Trigonal NaAcPo2 from first principles

The starting structure is a guess, made by putting other elements into a structure that learned potentials had estimated from like compounds, and scaling its cell.

The geometry is from HSE06 (VASP, 450 eV cutoff) under symmetry constraints. Single-point runs followed with the hybrid HSEsol (VASP). Values from r2SCAN (VASP) and the machine-learned potential PET-MAD-S 1.6 follow a separate relaxation.

Computing times, on virtual CPUs of a shared Intel Xeon server
Method | k-points | One run
HSE06 (VASP) | 3×3×3 | 10 min on 2 CPUs
r2SCAN (VASP) | 7×7×7 | 5.1 min on 1 CPU
HSEsol (VASP) | 3×3×3 | 4.7 min on 4 CPUs
PET-MAD-S 1.6 | n/a | under 1 s on 1 CPU
One run is the wall time to compute the 4-atom cell from scratch, at fixed geometry with those k-points, plus any analysis of its bands, orbitals and charges, which differs between methods. Semilocal runs correct the energies, forces and stresses of HSE06 (VASP) and HSEsol (VASP) for a coarse k-mesh, and a single run's time leaves them out.

Spin-orbit coupling is left out of the properties listed below, though the crystal holds Ac. Spin-orbit coupling splits the 6p bands of Po by 2 eV or more, so the gaps, masses and densities of states of a method without it are rough. HSEsol is HSE06's screened hybrid on PBEsol in place of PBE. The HSE06 k-mesh is coarse, which can put its gap about 0.1 eV off.

The crystal is trigonal (R-3m). Its primitive cell in extended XYZ format, in Å:
4
Lattice="4.8497 0 0 -2.4249 -4.2 0 0 2.8 -7.7098" pbc="T T T"
Na 0 0 0
Po 2.425 -1.4 -1.912
Po 0 0 -5.798
Ac 2.425 1.4 -3.855

Na has 6 Po at 3.39 Å; Ac has 6 Po at 3.41 Å.

At 0 K, PBEsol in the program VASP finds no imaginary vibration at the zone centre.

Band gap (eV): HSE06 gives 2.04, r2SCAN gives 1.81, HSEsol gives 1.97
Formation energy (eV/atom): HSE06 gives −1.395, r2SCAN gives −1.429, PET-MAD-S 1.6 gives −1.405
Volume per atom (Å³): HSE06 gives 39.26, r2SCAN gives 39.42, PET-MAD-S 1.6 gives 38.47
Bulk modulus (GPa): PET-MAD-S 1.6 gives 22
Harmonic-mean electron mass (m_e): r2SCAN gives 0.434, HSEsol gives 0.404
Harmonic-mean hole mass (m_e): r2SCAN gives 0.53, HSEsol gives 0.66
Shear modulus (GPa): PET-MAD-S 1.6 gives 12

In HSE06 the gap is indirect. PBEsol in the program VASP disagrees on the band gap, giving 1.29 eV.